Relaxed structures: Fd-3m Si(111) on C2221 Y3TaO7(110)

4 cells of Si(111) on 1 of Y3TaO7(110), with [1-21] along [1-10]; the film is strained by −3.3% and −3.4% in the plane and +1.8% along its normal. The learned potential PET-MAD placed the film on the substrate, for up to three pairs of terminations. DFT then relaxed up to 6 Å on each side of the interface, with the rest of the substrate held and the rest of the film rigid, and the same atoms of each slab alone.

The interface (H4O42Si64Ta6Y18), relaxed in r2SCAN+rVV10:
134
Lattice="6.424 0 0 0 7.4245 0 0 0 57.6" pbc="T T F"
O 3.732 2.911 6.825
O 6.274 3.998 7.999
O 6.212 7.154 7.985
O 3.835 5.577 8.094
O 2.575 0.383 8.264
Ta 4.356 3.655 8.297
Y 0.972 1.955 8.434
Y 1.386 5.593 8.437
Ta 4.405 7.366 8.622
O 5.034 1.823 8.968
O 2.386 3.604 9.046
O 4.543 3.871 10.5
O 4.414 7.16 10.466
O 1.075 1.746 10.563
O 1.115 5.653 10.619
Y 5.363 1.853 11.286
Y 2.407 3.727 11.287
Y 2.109 0 11.741
Y 5.491 5.468 11.695
O 3.306 1.867 12.312
O 3.402 5.568 12.366
O 6.317 0.188 12.571
O 6.19 3.405 12.666
O 1.991 7.236 14.064
O 1.942 4.02 14.215
O 5.908 5.568 14.15
Ta 0.054 0 14.565
Y 3.046 1.91 14.556
Ta 0.062 3.712 14.553
Y 3.494 5.622 14.561
O 4.599 0.308 14.902
O 0.632 1.856 14.967
O 4.549 3.524 15.053
O 0.224 3.9 16.547
O 0.35 7.117 16.451
O 3.138 1.856 16.751
O 3.221 5.568 16.81
Y 1.034 1.802 17.383
Y 4.434 3.712 17.435
Y 4.208 0 17.753
Y 1.185 5.515 17.805
O 5.422 1.856 18.377
O 5.505 5.568 18.436
O 1.995 0.188 18.641
O 1.869 3.405 18.737
O 4.053 3.917 20.244
O 4.072 7.261 20.154
O 1.597 5.56 20.273
Ta 2.108 0.126 20.598
Y 5.219 1.893 20.624
Ta 2.136 3.557 20.603
Y 5.559 5.561 20.596
O 0.183 0.168 21.225
O 0.225 3.552 21.235
O 2.96 1.839 21.295
O 2.295 7.257 22.73
O 2.342 3.843 22.807
O 5.306 1.924 22.939
O 5.301 5.523 22.872
Y 0.018 0.006 23.465
Y 3.227 1.793 23.535
Y 0.131 3.718 23.461
Y 3.264 5.596 23.764
O 1.138 1.814 24.606
O 4.349 0.035 24.687
O 1.064 5.606 24.66
Si 4.327 3.691 26.005
Si 1.116 1.858 26.305
Si 1.087 5.558 26.347
Si 4.315 0.013 26.371
Si 3.267 1.927 27.123
Si 6.387 3.694 27.094
Si 3.276 5.492 27.101
Si 0.048 0.008 27.182
Si 0.013 3.698 29.448
Si 3.233 1.865 29.468
Si 3.235 5.55 29.455
Si 0.026 7.421 29.514
Si 5.368 1.857 30.317
Si 2.148 3.708 30.304
Si 5.37 5.55 30.307
Si 2.181 7.417 30.298
Si 5.359 1.847 32.653
Si 2.147 3.703 32.653
Si 5.359 5.559 32.653
Si 2.147 7.415 32.653
Si 1.077 1.847 33.497
Si 4.289 3.703 33.497
Si 1.077 5.559 33.497
Si 4.289 7.415 33.497
Si 1.076 1.847 35.845
Si 4.288 3.703 35.845
Si 1.076 5.559 35.845
Si 4.288 7.415 35.845
Si 3.218 1.847 36.689
Si 0.006 3.703 36.689
Si 3.218 5.559 36.689
Si 0.006 7.415 36.689
Si 3.218 1.847 39.038
Si 0.006 3.703 39.038
Si 3.218 5.559 39.038
Si 0.006 7.415 39.038
Si 5.36 1.847 39.882
Si 2.148 3.703 39.882
Si 5.36 5.559 39.882
Si 2.148 7.415 39.882
Si 5.359 1.847 42.23
Si 2.147 3.703 42.23
Si 5.359 5.559 42.23
Si 2.147 7.415 42.23
Si 1.077 1.847 43.074
Si 4.289 3.703 43.074
Si 1.077 5.559 43.074
Si 4.289 7.415 43.074
Si 1.083 1.851 45.416
Si 4.295 3.707 45.416
Si 1.083 5.563 45.416
Si 4.295 7.419 45.416
Si 3.227 1.851 46.256
Si 0.015 3.707 46.256
Si 3.227 5.563 46.256
Si 0.015 7.419 46.256
Si 3.228 1.855 48.597
Si 0.015 3.711 48.597
Si 3.228 5.567 48.597
Si 0.015 7.423 48.597
Si 5.37 1.855 49.414
Si 2.158 3.711 49.414
Si 5.37 5.568 49.414
Si 2.158 7.424 49.414
H 2.162 0.001 50.907
H 5.374 1.857 50.907
H 2.162 3.713 50.907
H 5.374 5.569 50.907

The strained slab of Fd-3m Si(111) alone (H4Si64), relaxed in r2SCAN+rVV10:
68
Lattice="6.424 0 0 0 7.4245 0 0 0 38.4" pbc="T T F"
Si 5.397 3.704 6.468
Si 5.397 7.416 6.468
Si 4.282 1.847 7.109
Si 4.282 5.559 7.109
Si 2.164 1.847 7.981
Si 0.765 3.703 7.978
Si 2.164 5.56 7.981
Si 0.765 7.416 7.978
Si 3.13 1.846 10.192
Si 0.029 3.702 10.215
Si 3.13 5.558 10.192
Si 0.029 7.414 10.215
Si 5.328 1.846 10.991
Si 5.328 5.558 10.991
Si 2.134 3.702 11.123
Si 2.134 7.414 11.123
Si 5.392 1.843 13.412
Si 2.18 3.699 13.412
Si 5.392 5.555 13.412
Si 2.18 7.411 13.412
Si 1.111 1.843 14.256
Si 4.322 3.699 14.256
Si 1.111 5.555 14.256
Si 4.322 7.411 14.256
Si 1.11 1.843 16.605
Si 4.322 3.699 16.605
Si 1.11 5.555 16.605
Si 4.322 7.411 16.605
Si 3.252 1.843 17.449
Si 0.04 3.699 17.449
Si 3.252 5.555 17.449
Si 0.04 7.411 17.449
Si 3.251 1.843 19.797
Si 0.039 3.699 19.797
Si 3.251 5.555 19.797
Si 0.039 7.411 19.797
Si 5.393 1.843 20.641
Si 2.181 3.699 20.641
Si 5.393 5.555 20.641
Si 2.181 7.411 20.641
Si 5.392 1.843 22.989
Si 2.18 3.699 22.989
Si 5.392 5.555 22.989
Si 2.18 7.411 22.989
Si 1.111 1.843 23.834
Si 4.322 3.699 23.834
Si 1.111 5.555 23.834
Si 4.322 7.411 23.834
Si 1.117 1.847 26.175
Si 4.329 3.703 26.175
Si 1.117 5.559 26.175
Si 4.329 7.415 26.175
Si 3.26 1.847 27.016
Si 0.048 3.703 27.016
Si 3.26 5.559 27.016
Si 0.048 7.415 27.016
Si 3.261 1.85 29.357
Si 0.049 3.707 29.357
Si 3.261 5.563 29.357
Si 0.049 7.419 29.357
Si 5.404 1.851 30.173
Si 2.191 3.707 30.173
Si 5.404 5.563 30.173
Si 2.191 7.419 30.173
H 5.408 1.853 31.666
H 2.196 3.709 31.666
H 5.408 5.565 31.666
H 2.196 7.421 31.666

The interface (H4O42Si64Ta6Y18), relaxed in r2SCAN+rVV10:
134
Lattice="6.424 0 0 0 7.4245 0 0 0 57.6" pbc="T T F"
O 2.3 3.737 6.788
O 5.466 1.874 6.936
O 5.433 5.501 7.144
Y 3.35 1.954 7.496
Y 0.265 3.684 7.643
Y 3.425 5.281 7.906
Y 6.245 7.416 7.984
O 1.406 5.785 8.525
O 1.305 1.722 8.556
O 4.07 0.171 8.764
O 4.047 3.376 8.92
O 6.279 3.981 10.302
O 6.242 7.205 10.299
O 3.817 5.548 10.373
Y 0.97 1.871 10.74
Y 1.382 5.624 10.724
Ta 4.402 3.713 10.792
Ta 4.317 7.417 10.768
O 2.455 0.242 11.214
O 4.941 1.852 11.179
O 2.455 3.516 11.261
O 4.545 3.9 12.748
O 4.671 7.117 12.652
O 1.036 1.856 12.952
O 1.118 5.568 13.011
Y 5.355 1.802 13.584
Y 2.332 3.712 13.636
Y 2.106 0 13.953
Y 5.507 5.515 14.006
O 3.32 1.856 14.578
O 3.402 5.568 14.637
O 6.317 0.188 14.842
O 6.19 3.405 14.938
O 1.991 7.236 16.335
O 5.908 5.568 16.421
O 1.942 4.02 16.486
Ta 0.054 0 16.836
Y 3.046 1.91 16.827
Ta 0.062 3.712 16.824
Y 3.494 5.622 16.832
O 4.599 0.308 17.173
O 0.632 1.856 17.238
O 4.549 3.524 17.324
O 0.35 7.117 18.722
O 0.224 3.9 18.818
O 3.132 1.83 19.008
O 3.233 5.584 19.067
Y 1.04 1.811 19.664
Y 4.398 3.7 19.679
Y 1.184 5.525 20.071
Y 4.219 7.408 20.058
O 5.404 1.892 20.707
O 5.494 5.508 20.756
O 2.016 0.165 20.858
O 2.104 3.484 20.908
O 4.104 7.227 22.392
O 1.561 5.555 22.465
Ta 2.129 0.003 22.849
Ta 2.138 3.664 22.818
Y 5.096 1.91 22.942
O 4.028 4.072 22.882
Y 5.622 5.609 22.941
O 0.275 0.355 23.098
O 2.704 1.854 23.13
O 0.267 3.433 23.184
O 2.476 7.013 24.693
Si 2.285 3.676 25.85
Si 5.496 5.458 26.038
Si 5.512 1.75 26.169
Si 2.361 7.232 26.305
Si 0.18 3.635 26.944
Si 3.293 1.85 26.95
Si 0.102 7.281 27.02
Si 3.398 5.325 27.096
Si 3.337 1.733 29.309
Si 0.145 3.577 29.309
Si 3.353 5.407 29.403
Si 0.14 7.295 29.362
Si 1.203 1.733 30.206
Si 4.435 3.551 30.214
Si 1.194 5.426 30.214
Si 4.405 7.302 30.198
Si 1.193 1.717 32.556
Si 4.405 3.573 32.556
Si 1.193 5.429 32.556
Si 4.405 7.286 32.556
Si 5.475 1.717 33.4
Si 2.263 3.573 33.4
Si 5.475 5.429 33.4
Si 2.263 7.285 33.4
Si 5.476 1.717 35.748
Si 2.264 3.573 35.748
Si 5.476 5.429 35.748
Si 2.264 7.286 35.748
Si 3.333 1.717 36.593
Si 0.121 3.573 36.593
Si 3.333 5.429 36.593
Si 0.121 7.285 36.593
Si 3.334 1.717 38.941
Si 0.122 3.573 38.941
Si 3.334 5.429 38.941
Si 0.122 7.286 38.941
Si 1.192 1.717 39.785
Si 4.404 3.573 39.785
Si 1.192 5.429 39.785
Si 4.404 7.285 39.785
Si 1.193 1.717 42.133
Si 4.405 3.573 42.133
Si 1.193 5.429 42.133
Si 4.405 7.286 42.133
Si 5.475 1.717 42.977
Si 2.263 3.573 42.977
Si 5.475 5.429 42.977
Si 2.263 7.285 42.977
Si 5.469 1.721 45.319
Si 2.256 3.577 45.319
Si 5.469 5.433 45.319
Si 2.256 7.289 45.319
Si 3.325 1.721 46.159
Si 0.113 3.577 46.159
Si 3.325 5.433 46.159
Si 0.113 7.29 46.159
Si 3.324 1.725 48.501
Si 0.112 3.581 48.501
Si 3.324 5.437 48.501
Si 0.112 7.293 48.501
Si 1.182 1.726 49.317
Si 4.394 3.582 49.317
Si 1.182 5.438 49.317
Si 4.394 7.294 49.317
H 1.177 1.727 50.81
H 4.39 3.583 50.81
H 1.177 5.439 50.81
H 4.39 7.295 50.81
